Relaxed point defects in Ca3Ti2O7 (Cmc21)

Each is one defect in a periodic cell, named by the atoms that it adds and removes. Nearby atoms may have rearranged, and its site needn't be the most stable one. Unless it was free, the lattice is the bulk crystal's, which may come from another functional.

Co in place of one Ti atom (Ca24CoO56Ti15, charge -3, atomic moments summing to 2.1 μB), loosely relaxed in r2SCAN:
96
Lattice="0 0 10.9018 9.6924 2.7029 5.4509 0 10.8114 5.4509" pbc="T T T"
Ca 0.026 4.083 2.694
Co 1.898 1.368 2.94
O 1.622 5.19 4.081
O 2.144 2.525 4.566
Ca 0.036 1.314 5.378
Ca -0.001 6.709 5.415
O 5.855 1.71 5.541
O 3.841 4.41 5.593
Ti 1.926 4.012 5.652
O 0 9.035 5.736
Ti 1.936 9.48 5.68
Ca 3.634 1.257 5.75
Ca 6.063 4.003 5.891
Ca 3.63 6.708 5.872
O 8.068 2.911 6.796
O 1.609 5.646 6.801
O 1.622 10.974 6.761
O 7.463 5.623 7.218
O 2.198 8.327 7.231
O 2.144 2.94 7.263
Ca 0.01 9.537 8.133
O 5.833 3.691 8.273
O 3.83 6.399 8.277
O 5.839 9.083 8.274
O 3.947 11.869 8.347
Ti 1.962 1.355 8.38
Ti 7.796 4.079 8.391
Ti 1.926 6.751 8.385
Ti 7.758 9.463 8.386
O 0.013 1.759 8.495
O 9.616 4.474 8.467
Ca 3.636 4.1 8.586
Ca 6.047 6.8 8.619
Ca 3.615 9.618 8.564
O 8.065 2.478 9.534
O 1.603 5.191 9.494
O 8.067 7.879 9.52
O 1.582 10.526 9.579
O 7.504 10.592 9.944
O 2.224 2.46 9.962
O 7.478 5.198 9.963
O 2.143 7.853 9.977
Ca 0.013 1.315 10.88
O 5.84 1.708 11.021
O 3.847 4.446 10.959
O 5.845 7.112 11.023
O 3.835 9.762 11
Ti 1.962 4.037 11.143
Ti 7.766 6.746 11.115
Ti 1.895 9.455 11.071
Ti 7.769 12.153 11.118
O 9.679 6.368 11.214
Ca 6.061 4.007 11.32
Ca 3.631 6.736 11.324
Ca 6.061 9.408 11.317
Ca 3.622 1.321 11.478
O 1.611 5.638 12.225
O 8.064 8.337 12.243
O 8.078 2.913 12.254
O 1.609 11.016 12.255
O 2.195 2.997 12.647
O 7.523 5.632 12.685
O 2.19 8.306 12.703
O 7.478 11.032 12.673
Ca 9.686 6.79 13.604
Ca 0.008 9.478 13.604
O 3.838 11.801 13.642
O 5.867 3.73 13.719
O 3.837 6.346 13.722
O 5.839 9.094 13.719
Ti 7.791 4.066 13.841
Ti 1.951 6.765 13.84
Ti 7.765 9.473 13.834
O 9.677 9.892 13.916
Ca 3.63 9.513 14.036
Ca 3.643 4.004 14.098
Ca 6.055 6.788 14.05
Ca 6.046 12.227 14.054
O 8.093 2.491 14.978
O 8.066 7.901 14.967
O 1.628 10.583 14.952
O 7.506 5.188 15.406
O 2.198 7.876 15.399
O 7.483 10.599 15.398
Ca 9.689 9.403 16.309
O 5.839 7.113 16.431
O 3.846 9.829 16.446
O 9.688 6.353 16.633
Ti 7.768 6.742 16.566
Ti 7.761 12.155 16.559
O 9.677 11.719 16.693
Ca 6.06 9.404 16.771
O 8.067 8.313 17.695
O 7.494 11.005 18.122
O 9.691 9.842 19.383
Ca 6.106 12.237 19.493

Co in place of one Ti atom (Ca24CoO56Ti15, charge -2, atomic moments summing to 3 μB), loosely relaxed in r2SCAN:
96
Lattice="0 0 10.9018 9.6924 2.7029 5.4509 0 10.8114 5.4509" pbc="T T T"
Ca 0.042 4.076 2.699
Co 1.904 1.367 2.938
O 1.625 5.193 4.084
O 2.134 2.53 4.57
Ca 0.057 1.319 5.375
Ca 0.018 6.711 5.424
O 5.866 1.703 5.541
O 3.842 4.396 5.585
Ti 1.928 4.016 5.655
Ti 1.94 9.482 5.683
Ca 3.629 1.269 5.754
Ca 6.059 4.002 5.894
Ca 3.623 6.696 5.865
O 8.065 2.908 6.792
O 1.61 5.641 6.806
O 1.624 10.968 6.766
O 7.479 5.626 7.221
O 2.194 8.318 7.223
O 2.137 2.928 7.257
Ca 0.028 9.53 8.135
Ca 0.014 4.086 8.155
O 5.84 3.696 8.276
O 3.829 6.402 8.275
O 5.852 9.098 8.276
O 3.93 11.862 8.345
Ti 1.954 1.355 8.39
Ti 7.795 4.076 8.394
Ti 1.931 6.749 8.388
Ti 7.769 9.462 8.392
O 9.614 4.466 8.465
Ca 3.63 4.099 8.575
Ca 6.039 6.804 8.601
Ca 3.619 9.605 8.564
O 8.056 2.475 9.528
O 1.608 5.198 9.5
O 8.056 7.882 9.517
O 1.589 10.525 9.589
O 2.209 2.471 9.958
O 7.484 5.195 9.961
O 2.146 7.861 9.966
O 7.512 10.589 9.951
Ca 0.038 1.319 10.901
Ca 0.011 6.709 10.868
O 5.85 1.7 11.02
O 3.846 4.439 10.954
O 5.852 7.11 11.011
O 3.829 9.765 11.003
Ti 1.961 4.041 11.145
Ti 7.765 6.745 11.122
Ti 1.902 9.455 11.081
Ti 7.774 12.152 11.123
O 9.667 6.374 11.207
O 9.682 11.744 11.181
Ca 6.05 4.007 11.321
Ca 3.628 6.731 11.316
Ca 6.048 9.413 11.313
Ca 3.607 1.327 11.478
O 8.076 2.92 12.245
O 1.614 5.638 12.228
O 8.054 8.335 12.241
O 1.615 11.011 12.259
O 2.176 2.993 12.64
O 7.521 5.63 12.687
O 2.184 8.295 12.703
O 7.493 11.031 12.676
Ca 0.025 9.475 13.609
O 5.875 3.723 13.723
O 3.836 6.353 13.723
O 5.848 9.102 13.72
O 3.834 11.814 13.651
Ti 7.789 4.061 13.846
Ti 1.954 6.758 13.844
Ti 7.767 9.472 13.84
O 9.691 4.457 13.946
O 9.669 9.879 13.913
Ca 6.046 6.789 14.046
Ca 3.625 9.518 14.025
Ca 6.04 12.222 14.049
Ca 3.634 4.002 14.077
O 8.084 2.493 14.976
O 8.056 7.901 14.966
O 1.631 10.588 14.955
O 7.509 5.189 15.41
O 2.192 7.885 15.393
O 7.493 10.599 15.401
O 5.848 7.112 16.434
O 3.843 9.827 16.442
O 9.677 6.368 16.628
Ti 7.77 6.745 16.572
Ti 7.766 12.158 16.569
O 9.667 11.729 16.686
Ca 6.05 9.413 16.771
O 8.057 8.318 17.693
O 7.51 11.011 18.127
O 9.682 9.838 19.38
Ca 6.086 12.223 19.49

Co in place of one Ti atom (Ca24CoO56Ti15, atomic moments summing to 1 μB), loosely relaxed in r2SCAN:
96
Lattice="0 0 10.9018 9.6924 2.7029 5.4509 0 10.8114 5.4509" pbc="T T T"
Ca 0.013 4.037 2.745
O 3.767 1.126 2.901
Co 1.888 1.361 2.949
O 0.047 1.69 2.974
O 1.624 5.223 4.092
O 2.093 2.505 4.46
Ca 0.032 1.314 5.383
O 5.861 1.679 5.535
O 3.822 4.346 5.531
Ca 0.003 6.737 5.458
Ti 1.909 4.023 5.653
Ti 1.941 9.47 5.682
Ca 3.611 1.31 5.773
Ca 6.051 3.994 5.839
Ca 3.62 6.666 5.846
O 0.013 9.094 5.764
O 8.039 2.914 6.789
O 1.627 5.589 6.81
O 1.673 11.011 6.872
O 2.153 2.897 7.21
O 7.537 5.618 7.239
O 2.198 8.282 7.205
Ca 0 4.087 8.163
Ca 0.02 9.515 8.184
O 5.867 3.7 8.28
O 3.834 6.37 8.281
O 5.85 9.175 8.28
Ti 1.934 1.352 8.388
Ti 7.742 4.048 8.387
Ti 1.942 6.76 8.386
Ti 7.783 9.471 8.397
O 0.004 7.131 8.459
Ca 3.591 9.6 8.536
Ca 3.627 4.072 8.592
Ca 6.049 6.836 8.561
O 8.051 2.492 9.516
O 8.054 7.905 9.522
O 1.64 10.678 9.513
O 1.642 5.192 9.558
O 2.178 2.494 9.944
O 7.55 5.189 9.939
O 2.177 7.915 9.923
O 7.545 10.594 9.962
Ca 0.02 1.312 10.934
Ca 0.001 6.734 10.891
O 5.863 1.693 11.022
O 5.849 7.083 10.98
O 3.831 9.821 10.958
Ti 1.903 4.029 11.13
O 3.82 4.343 11.059
Ti 7.757 6.746 11.123
O 0.019 9.091 11.147
Ti 1.949 9.455 11.124
Ti 7.765 12.151 11.126
O 9.674 6.374 11.193
Ca 6.068 4.019 11.323
Ca 3.622 6.676 11.291
Ca 6.048 9.411 11.295
Ca 3.611 1.336 11.383
O 8.078 2.923 12.24
O 8.044 8.318 12.249
O 1.623 5.595 12.27
O 1.627 11.003 12.269
O 2.195 8.313 12.646
O 2.112 2.848 12.698
O 7.514 5.621 12.678
O 7.525 11.024 12.679
Ca 0.009 9.505 13.607
O 5.868 3.695 13.732
O 3.825 6.39 13.729
O 5.854 9.116 13.733
O 3.826 11.83 13.701
Ti 7.764 9.467 13.846
Ti 7.778 4.057 13.851
O 9.691 4.443 13.94
Ti 1.938 6.745 13.853
O 0.01 7.163 13.917
Ca 3.62 4.025 14.017
Ca 6.048 6.791 14.043
Ca 3.631 9.519 14.047
Ca 6.046 12.183 14.045
O 8.055 2.484 14.971
O 8.051 7.898 14.984
O 1.633 10.618 15.007
O 7.514 5.196 15.404
O 2.194 7.926 15.391
O 7.524 10.6 15.402
O 5.852 7.09 16.478
O 3.841 9.834 16.474
O 9.684 6.361 16.647
Ti 7.761 6.749 16.577
Ti 7.766 12.168 16.578
Ca 6.058 9.419 16.764
O 8.051 8.322 17.705
O 7.558 11.041 18.131
Ca 6.05 12.195 19.491

Co in place of one Ti atom (Ca24CoO56Ti15, charge +2, atomic moments summing to 2.8 μB), loosely relaxed in r2SCAN:
96
Lattice="0 0 10.9018 9.6924 2.7029 5.4509 0 10.8114 5.4509" pbc="T T T"
O 3.73 1.118 2.869
Co 1.854 1.35 2.942
O 0.112 1.737 2.996
O 1.627 5.211 4.089
O 2.136 2.457 4.432
O 3.81 4.317 5.516
O 5.878 1.669 5.561
Ti 1.889 4.056 5.683
Ti 1.951 9.418 5.652
Ca 3.628 1.334 5.834
Ca 6.052 3.987 5.779
Ca 3.634 6.648 5.849
O 0.034 9.128 5.777
O 8.077 2.938 6.818
O 1.635 5.582 6.802
O 1.653 11.069 6.883
O 2.148 2.89 7.197
O 7.538 5.603 7.24
O 2.181 8.298 7.22
Ca 9.67 6.803 8.181
O 5.838 3.669 8.267
O 3.834 6.375 8.278
O 5.863 9.22 8.299
Ti 1.926 1.347 8.385
Ti 7.642 4.031 8.385
Ti 1.947 6.778 8.401
Ti 7.798 9.477 8.396
Ca 6.053 6.868 8.541
O 0.017 7.104 8.457
Ca 3.609 9.575 8.534
Ca 3.606 4.071 8.581
O 8.064 2.516 9.517
O 8.049 7.924 9.535
O 1.636 10.705 9.461
O 1.643 5.193 9.565
O 2.147 2.499 9.94
O 7.559 5.184 9.923
O 2.189 7.924 9.925
O 7.58 10.614 9.971
Ca 9.688 4.006 10.893
Ca 9.68 9.453 10.922
O 3.824 9.855 10.925
O 5.873 1.682 11.009
O 5.853 7.076 10.968
Ti 1.885 4.041 11.094
O 3.81 4.312 11.075
Ti 7.747 6.75 11.116
O 0.042 9.12 11.119
Ti 7.768 12.153 11.129
O 9.685 6.358 11.168
Ti 1.964 9.422 11.179
Ca 3.616 1.35 11.335
Ca 6.063 4.013 11.336
Ca 3.632 6.648 11.284
Ca 6.053 9.417 11.273
O 1.64 11.008 12.248
O 8.064 2.912 12.251
O 1.621 5.592 12.28
O 8.046 8.301 12.255
O 2.116 2.828 12.706
O 7.51 5.61 12.663
O 2.213 8.321 12.655
O 7.564 11.024 12.685
Ca 9.672 6.779 13.621
Ca 9.672 12.164 13.641
O 3.825 6.399 13.736
O 5.86 9.139 13.727
O 3.822 11.831 13.727
O 5.862 3.686 13.755
Ti 7.764 4.057 13.841
Ti 1.939 6.713 13.846
Ti 7.763 9.454 13.844
O 9.687 4.423 13.914
O 0.026 7.163 13.921
Ca 3.622 4.037 14.009
Ca 6.054 6.801 14.029
Ca 6.043 12.135 14.044
Ca 3.645 9.519 14.064
O 8.046 2.498 14.988
O 8.05 7.901 15
O 1.641 10.618 15.013
O 7.526 5.213 15.39
O 2.202 7.921 15.408
O 7.548 10.602 15.401
Ca 9.689 4.009 16.334
Ca 9.674 9.446 16.347
O 5.855 7.09 16.492
O 3.834 9.844 16.512
Ti 7.746 6.745 16.575
Ti 7.764 12.166 16.577
O 9.687 6.357 16.667
Ca 6.064 9.431 16.773
O 8.051 8.318 17.725
O 7.588 11.047 18.127
Ca 9.683 12.212 19.077
Ca 6.059 12.181 19.49

Fe in place of one Ti atom (Ca24FeO56Ti15, charge -2, atomic moments summing to 4 μB), loosely relaxed in r2SCAN:
96
Lattice="0 0 10.9018 9.6924 2.7029 5.4509 0 10.8114 5.4509" pbc="T T T"
Ca 0.037 4.088 2.691
Fe 1.924 1.357 2.933
O 1.624 5.194 4.083
O 2.169 2.535 4.564
Ca 0.054 1.323 5.382
Ca 0.019 6.706 5.422
O 5.862 1.708 5.545
O 3.848 4.415 5.589
Ti 1.934 4.018 5.658
Ti 1.932 9.482 5.675
Ca 3.637 1.271 5.792
Ca 6.061 4.006 5.893
Ca 3.622 6.712 5.863
O 8.067 2.911 6.792
O 1.614 5.644 6.809
O 1.602 10.973 6.757
O 7.481 5.624 7.215
O 2.179 8.323 7.229
O 2.148 2.925 7.254
Ca 0.026 9.513 8.131
Ca 0.017 4.087 8.155
O 5.845 3.706 8.28
O 3.831 6.417 8.275
O 5.853 9.083 8.274
O 3.913 11.823 8.339
Ti 1.953 1.355 8.389
Ti 7.8 4.066 8.393
Ti 1.929 6.751 8.387
Ti 7.761 9.459 8.393
O 9.629 4.481 8.468
Ca 3.629 4.108 8.571
Ca 6.045 6.79 8.607
Ca 3.623 9.564 8.58
O 8.063 2.481 9.526
O 1.609 5.198 9.5
O 8.058 7.883 9.519
O 1.581 10.526 9.584
O 7.496 10.591 9.946
O 2.208 2.476 9.954
O 7.488 5.196 9.962
O 2.149 7.863 9.966
Ca 0.026 1.321 10.885
O 3.848 4.449 10.948
Ca 0.015 6.705 10.867
O 5.849 1.701 11.012
O 5.854 7.109 11.013
O 3.83 9.765 11.013
Ti 1.966 4.037 11.139
Ti 7.768 6.741 11.121
Ti 1.902 9.459 11.084
Ti 7.771 12.149 11.12
O 9.672 6.374 11.211
O 9.673 11.737 11.176
Ca 6.048 4.005 11.317
Ca 3.627 6.735 11.321
Ca 6.05 9.408 11.319
Ca 3.611 1.311 11.445
O 8.073 2.92 12.244
O 1.615 5.639 12.235
O 8.055 8.335 12.243
O 1.617 11.016 12.258
O 2.201 2.987 12.64
O 7.518 5.628 12.686
O 2.175 8.302 12.706
O 7.492 11.032 12.676
Ca 0.024 9.477 13.61
O 5.87 3.723 13.721
O 3.837 6.372 13.727
O 5.847 9.105 13.723
O 3.84 11.809 13.669
Ti 7.787 4.06 13.842
Ti 1.943 6.763 13.841
Ti 7.767 9.468 13.841
O 9.69 4.455 13.939
O 9.666 9.877 13.918
Ca 6.049 6.795 14.045
Ca 3.623 9.51 14.032
Ca 3.634 4.041 14.075
Ca 6.045 12.224 14.051
O 8.076 2.491 14.973
O 8.058 7.901 14.966
O 1.628 10.587 14.957
O 7.51 5.19 15.406
O 2.177 7.884 15.394
O 7.491 10.602 15.4
O 5.851 7.11 16.432
O 3.842 9.811 16.447
O 9.681 6.367 16.63
Ti 7.77 6.743 16.573
Ti 7.768 12.153 16.573
O 9.664 11.728 16.689
Ca 6.053 9.408 16.769
O 8.062 8.318 17.693
O 7.496 11.013 18.128
O 9.675 9.838 19.378
Ca 6.072 12.224 19.494

Fe in place of one Ti atom (Ca24FeO56Ti15, atomic moments summing to 1.9 μB), loosely relaxed in r2SCAN:
96
Lattice="0 0 10.9018 9.6924 2.7029 5.4509 0 10.8114 5.4509" pbc="T T T"
Ca 0.014 4.049 2.741
O 3.743 1.115 2.897
Fe 1.888 1.362 2.945
O 0.075 1.688 2.977
O 1.626 5.224 4.087
O 2.106 2.504 4.46
Ca 0.033 1.305 5.395
O 5.86 1.681 5.536
O 3.824 4.35 5.531
Ca 0.006 6.74 5.457
Ti 1.913 4.027 5.655
Ti 1.942 9.466 5.681
Ca 3.61 1.306 5.794
Ca 6.052 3.995 5.832
O 0.013 9.096 5.763
Ca 3.621 6.67 5.85
O 8.052 2.92 6.791
O 1.625 5.592 6.804
O 1.67 11.013 6.868
O 2.155 2.899 7.21
O 7.544 5.612 7.239
O 2.192 8.283 7.206
Ca 0.003 4.087 8.165
Ca 0.018 9.508 8.186
O 5.865 3.695 8.277
O 3.836 6.375 8.276
O 5.848 9.173 8.29
Ti 1.932 1.354 8.39
Ti 7.726 4.038 8.388
Ti 1.942 6.753 8.392
Ti 7.782 9.472 8.399
O 0.001 7.133 8.458
Ca 3.589 9.576 8.543
Ca 3.62 4.079 8.592
Ca 6.053 6.835 8.559
O 8.049 2.49 9.518
O 1.639 5.193 9.547
O 8.054 7.905 9.522
O 1.635 10.646 9.534
O 2.175 2.498 9.94
O 7.562 5.183 9.933
O 2.176 7.906 9.927
O 7.543 10.596 9.964
Ca 0.021 1.317 10.921
Ca 0.003 6.729 10.89
O 5.858 1.694 11.022
O 3.827 4.36 11.041
O 5.855 7.078 10.975
O 3.832 9.811 10.969
Ti 1.915 4.032 11.139
Ti 7.762 6.747 11.122
Ti 1.938 9.463 11.112
Ti 7.767 12.149 11.127
O 9.679 6.367 11.187
O 0.007 9.08 11.159
Ca 6.07 4.02 11.324
Ca 3.625 6.688 11.299
Ca 6.05 9.408 11.297
Ca 3.608 1.339 11.363
O 8.076 2.92 12.242
O 8.049 8.314 12.247
O 1.623 5.606 12.262
O 1.625 11.003 12.273
O 2.127 2.875 12.682
O 7.513 5.62 12.676
O 2.184 8.315 12.653
O 7.524 11.025 12.679
Ca 0.013 9.502 13.607
O 5.866 3.694 13.733
O 3.827 6.398 13.73
O 5.855 9.116 13.728
O 3.825 11.829 13.706
Ti 7.777 4.057 13.849
Ti 1.936 6.754 13.847
Ti 7.765 9.466 13.847
O 9.688 4.444 13.938
O 0.005 7.163 13.921
Ca 3.621 4.046 14.019
Ca 6.05 6.793 14.044
Ca 3.628 9.515 14.035
Ca 6.046 12.174 14.049
O 8.052 2.484 14.971
O 8.049 7.899 14.983
O 1.633 10.618 15.007
O 7.515 5.197 15.402
O 2.193 7.925 15.393
O 7.519 10.598 15.403
O 5.854 7.09 16.478
O 3.839 9.837 16.474
O 9.684 6.368 16.644
Ti 7.765 6.748 16.578
Ti 7.764 12.163 16.581
Ca 6.055 9.419 16.772
O 8.049 8.322 17.708
O 7.546 11.041 18.134
Ca 6.046 12.196 19.491

Fe in place of one Ti atom (Ca24FeO56Ti15, charge +2, atomic moments summing to 3.7 μB), loosely relaxed in r2SCAN:
96
Lattice="0 0 10.9018 9.6924 2.7029 5.4509 0 10.8114 5.4509" pbc="T T T"
O 3.745 1.123 2.881
Fe 1.877 1.354 2.937
O 0.079 1.693 2.987
O 1.627 5.206 4.087
O 2.09 2.468 4.413
Ca -0.001 1.29 5.429
O 3.808 4.308 5.509
O 5.867 1.662 5.552
Ti 1.895 4.075 5.692
Ti 1.952 9.423 5.652
Ca 3.618 1.322 5.812
Ca 6.054 3.989 5.789
Ca 3.635 6.66 5.838
O 0.027 9.136 5.775
O 8.052 2.926 6.807
O 1.639 5.589 6.8
O 1.671 11.062 6.898
O 2.149 2.891 7.194
O 7.539 5.609 7.235
O 2.179 8.302 7.218
Ca 9.676 6.775 8.186
O 5.849 3.687 8.269
O 3.833 6.377 8.27
O 5.858 9.204 8.297
Ti 1.933 1.348 8.389
Ti 7.675 4.035 8.384
Ti 1.949 6.782 8.405
Ti 7.785 9.471 8.397
O 0.018 7.107 8.455
Ca 3.615 4.071 8.588
Ca 6.053 6.854 8.551
Ca 3.606 9.571 8.553
O 8.046 2.505 9.52
O 8.051 7.912 9.535
O 1.644 10.693 9.483
O 1.65 5.197 9.558
O 2.149 2.503 9.937
O 7.568 5.191 9.926
O 2.183 7.922 9.928
O 7.576 10.606 9.967
Ca 0.001 1.317 10.901
Ca 9.679 9.46 10.921
O 5.868 1.671 11.024
O 5.857 7.069 10.985
O 3.83 9.834 10.962
Ti 1.889 4.043 11.097
O 3.813 4.323 11.073
Ti 7.751 6.751 11.116
O 0.032 9.118 11.131
Ti 7.761 12.155 11.128
O 9.69 6.358 11.171
Ti 1.964 9.439 11.165
Ca 3.617 1.351 11.323
Ca 6.066 4.007 11.314
Ca 3.63 6.663 11.29
Ca 6.057 9.411 11.276
O 8.061 2.912 12.253
O 1.626 5.593 12.275
O 8.052 8.302 12.258
O 1.64 11.007 12.26
O 2.108 2.837 12.703
O 7.529 5.611 12.668
O 2.189 8.318 12.658
O 7.559 11.023 12.681
Ca 9.675 6.779 13.634
O 5.863 3.704 13.739
O 3.821 6.411 13.734
O 5.866 9.138 13.725
O 3.825 11.834 13.719
Ca 9.69 12.184 13.654
Ti 7.767 4.056 13.846
Ti 1.93 6.721 13.844
Ti 7.766 9.456 13.849
O 9.691 4.418 13.92
O 0.019 7.155 13.923
Ca 3.62 4.055 13.993
Ca 6.054 6.798 14.033
Ca 3.643 9.514 14.05
Ca 6.048 12.156 14.045
O 8.043 2.494 14.987
O 8.05 7.904 14.993
O 1.644 10.622 15.02
O 7.531 5.209 15.394
O 2.187 7.92 15.405
O 7.55 10.602 15.402
Ca 9.674 9.444 16.355
O 5.854 7.088 16.484
O 3.831 9.841 16.503
Ti 7.747 6.75 16.577
Ti 7.764 12.165 16.576
O 9.686 6.368 16.653
Ca 6.061 9.424 16.762
O 8.047 8.316 17.723
O 7.58 11.035 18.127
Ca 9.684 12.208 19.077
Ca 6.066 12.194 19.478

Fe in place of one Ti atom (Ca24FeO56Ti15, charge +4, atomic moments summing to 2 μB), loosely relaxed in r2SCAN:
96
Lattice="0 0 10.9018 9.6924 2.7029 5.4509 0 10.8114 5.4509" pbc="T T T"
O 3.75 1.143 2.925
Fe 1.913 1.337 2.908
O 0.099 1.688 2.98
O 1.65 5.222 4.1
O 2.002 2.471 4.373
O 3.794 4.234 5.506
O 5.878 1.641 5.589
Ti 1.978 9.413 5.64
O 0.003 3.657 5.712
Ti 1.873 4.096 5.692
Ca 3.614 1.345 5.788
Ca 6.059 3.983 5.789
Ca 3.64 6.645 5.818
O 0.04 9.172 5.76
O 8.064 2.935 6.832
O 1.65 5.584 6.807
O 1.678 11.07 6.909
O 2.112 2.879 7.182
O 7.543 5.599 7.232
O 2.142 8.296 7.208
Ca 9.675 6.794 8.201
O 5.834 3.694 8.281
O 3.828 6.389 8.269
O 5.861 9.23 8.315
Ti 1.953 1.334 8.377
Ti 7.645 4.036 8.395
Ti 1.95 6.781 8.412
Ti 7.784 9.479 8.401
Ca 6.051 6.869 8.536
O 0.021 7.094 8.465
Ca 3.608 9.562 8.542
Ca 3.606 4.072 8.564
O 8.027 2.519 9.541
O 8.04 7.921 9.548
O 1.661 10.707 9.487
O 1.655 5.205 9.565
O 2.076 2.511 9.912
O 7.592 5.191 9.921
O 2.174 7.933 9.925
O 7.598 10.623 9.967
Ca 9.67 3.968 10.903
Ca 9.67 9.464 10.924
O 5.864 1.65 11.044
O 5.863 7.045 10.995
O 3.832 9.842 10.977
Ti 1.877 4.054 11.109
O 3.803 4.28 11.057
Ti 7.747 6.754 11.111
O 0.029 9.167 11.133
Ti 7.766 12.161 11.131
Ti 1.975 9.441 11.155
Ca 3.611 1.374 11.31
Ca 6.065 4.004 11.284
Ca 3.634 6.66 11.269
Ca 6.063 9.408 11.254
O 8.039 2.903 12.279
O 1.641 5.586 12.278
O 8.056 8.289 12.269
O 1.658 11.004 12.274
O 2.171 8.314 12.647
O 2.114 2.826 12.69
O 7.544 5.597 12.664
O 7.619 11.017 12.677
Ca 9.663 6.784 13.647
O 3.828 6.417 13.726
O 5.874 9.179 13.728
O 3.824 11.858 13.742
Ca 9.691 12.194 13.692
O 5.856 3.711 13.76
Ti 7.725 4.051 13.841
Ti 1.941 6.732 13.837
O 9.686 4.369 13.901
O 0.024 7.129 13.914
Ti 7.772 9.44 13.85
Ca 3.609 4.063 13.967
Ca 6.058 6.822 14.001
Ca 3.652 9.501 14.012
Ca 6.067 12.15 14.029
O 8.032 2.505 15.007
O 8.042 7.91 15.003
O 1.663 10.62 15.024
O 7.579 5.208 15.383
O 2.197 7.927 15.401
O 7.567 10.606 15.403
Ca 9.691 4.011 16.377
Ca 9.673 9.463 16.387
O 5.857 7.055 16.465
O 3.831 9.85 16.521
Ti 7.743 6.76 16.587
Ti 7.757 12.153 16.567
O 9.681 6.388 16.657
Ca 6.065 9.423 16.757
O 8.035 8.305 17.731
O 7.599 11.029 18.127
Ca 9.683 12.183 19.086
Ca 6.066 12.177 19.471

Fe in place of one Ti atom (Ca24FeO56Ti15, charge +1, atomic moments summing to 2.9 μB), loosely relaxed in r2SCAN:
96
Lattice="0 0 10.9018 9.6924 2.7029 5.4509 0 10.8114 5.4509" pbc="T T T"
O 3.755 1.107 2.871
Fe 1.874 1.365 2.943
O 0.077 1.714 2.989
O 1.627 5.208 4.082
O 2.124 2.463 4.428
Ca 0.009 1.301 5.408
O 5.865 1.673 5.544
O 3.813 4.33 5.52
Ti 1.897 4.058 5.68
Ti 1.944 9.432 5.662
Ca 3.621 1.317 5.815
Ca 6.051 3.991 5.807
O 0.023 9.115 5.773
Ca 3.633 6.66 5.852
O 8.052 2.922 6.799
O 1.63 5.589 6.797
O 1.663 11.059 6.886
O 2.154 2.894 7.198
O 7.54 5.61 7.237
O 2.185 8.3 7.22
Ca 9.681 6.765 8.188
O 5.853 3.687 8.272
O 3.833 6.374 8.275
O 5.859 9.188 8.293
Ti 1.928 1.349 8.389
Ti 7.691 4.032 8.383
Ti 1.944 6.776 8.4
Ti 7.787 9.472 8.399
O 0.013 7.119 8.458
Ca 3.618 4.074 8.588
Ca 6.052 6.843 8.553
Ca 3.606 9.577 8.55
O 8.048 2.499 9.517
O 8.051 7.912 9.529
O 1.637 10.692 9.479
O 1.64 5.192 9.556
O 2.159 2.497 9.944
O 7.557 5.184 9.929
O 2.185 7.917 9.928
O 7.563 10.602 9.967
Ca 0.001 1.314 10.911
Ca 9.681 9.453 10.913
O 5.868 1.684 11.019
O 5.854 7.078 10.976
O 3.829 9.829 10.957
Ti 1.892 4.042 11.102
O 3.816 4.333 11.063
Ti 7.754 6.744 11.119
O 0.028 9.104 11.135
Ti 7.762 12.154 11.127
O 9.686 6.36 11.174
Ti 1.957 9.44 11.16
Ca 3.62 1.342 11.344
Ca 6.067 4.015 11.324
Ca 3.631 6.666 11.294
Ca 6.051 9.412 11.289
O 8.069 2.917 12.247
O 1.624 5.596 12.271
O 8.051 8.306 12.252
O 1.634 11.008 12.258
O 2.125 2.846 12.707
O 7.518 5.615 12.672
O 2.194 8.322 12.656
O 7.545 11.023 12.68
Ca 9.678 6.782 13.618
Ca 9.689 12.197 13.643
O 5.868 3.696 13.742
O 3.824 6.405 13.734
O 5.859 9.127 13.729
O 3.823 11.831 13.719
Ti 7.774 4.056 13.847
Ti 1.932 6.727 13.847
Ti 7.763 9.46 13.845
O 9.691 4.435 13.928
O 0.018 7.162 13.921
Ca 3.628 4.047 14.014
Ca 6.052 6.795 14.035
Ca 6.045 12.16 14.046
Ca 3.64 9.517 14.051
O 8.051 2.491 14.979
O 8.051 7.901 14.99
O 1.638 10.619 15.014
O 7.523 5.206 15.397
O 2.192 7.918 15.406
O 7.536 10.599 15.402
Ca 9.679 9.443 16.348
O 5.854 7.094 16.481
O 3.832 9.835 16.488
Ti 7.753 6.748 16.578
Ti 7.766 12.166 16.577
O 9.686 6.366 16.655
Ca 6.059 9.426 16.771
O 8.051 8.32 17.715
O 7.572 11.041 18.129
Ca 9.689 12.209 19.068
Ca 6.056 12.192 19.485
